Hexagonal FrLuO2 from first principles

FrLuO2 was modelled from FrLuS2 (P63/mmc; itself a constructed crystal) by replacing S by O.

Structure relaxed by r2SCAN in our DFT code. Also run on that structure: the hybrid HSE06 (our DFT code) and TASK (VASP). Relaxed separately: PBEsol (our DFT code).

Computing times, on virtual CPUs of a shared AMD EPYC server
Method | k-points | One run
r2SCAN (our DFT code) | 9×9×2 | 45 s on 1 CPU
PBEsol (our DFT code) | 9×9×2 | 26 s on 1 CPU
r2SCAN+D3(BJ) (our DFT code) | 9×9×2 | 27 s on 1 CPU
TASK (VASP) | 9×9×2 | not given
HSE06 (our DFT code) | 5×5×1 | 37 s on 1 CPU
One run is the wall time to compute the 8-atom cell from scratch, at fixed geometry with those k-points, plus any analysis of its bands, orbitals and charges, which differs between methods.

TASK is a meta-GGA for band gaps, whose exchange depends strongly on the kinetic energy density, with LDA correlation.

The crystal is hexagonal, P63/mmc (No. 194), with a = 3.509 Å, c = 13.842 Å. Its sites are O 4f (2/3, 1/3, 0.0786); Lu 2a (0, 0, 0); Fr 2c (1/3, 2/3, 1/4). Lu has 6 O at 2.30 Å.

Property | Method and value
Band gap (eV) | r2SCAN gives 2.92, HSE06 gives 3.80, PBEsol gives 2.35, TASK gives 3.94
Formation energy (eV/atom) | r2SCAN gives −2.757, PBEsol gives −2.584
Volume per atom (Å³) | r2SCAN gives 18.45, PBEsol gives 17.93
Mean static permittivity | r2SCAN gives 19.3, PBEsol gives 20.9
Bulk modulus (GPa) | PBEsol gives 92
Harmonic-mean electron mass (m_e) | r2SCAN gives 0.394, PBEsol gives 0.382, TASK gives 0.395
Harmonic-mean hole mass (m_e) | r2SCAN gives 0.92, PBEsol gives 0.78, TASK gives 1.02
Mean electronic permittivity | r2SCAN gives 4.15, PBEsol gives 4.64
Shear modulus (GPa) | PBEsol gives 46
Debye temperature from elasticity (K) | PBEsol gives 274
Highest TO phonon at Γ (cm⁻¹) | r2SCAN gives 472, PBEsol gives 464

In r2SCAN the gap is indirect; the valence edge is mainly O p; the conduction edge is mainly Fr d and Lu d.

At 0 K, r2SCAN finds no imaginary vibration at the zone centre.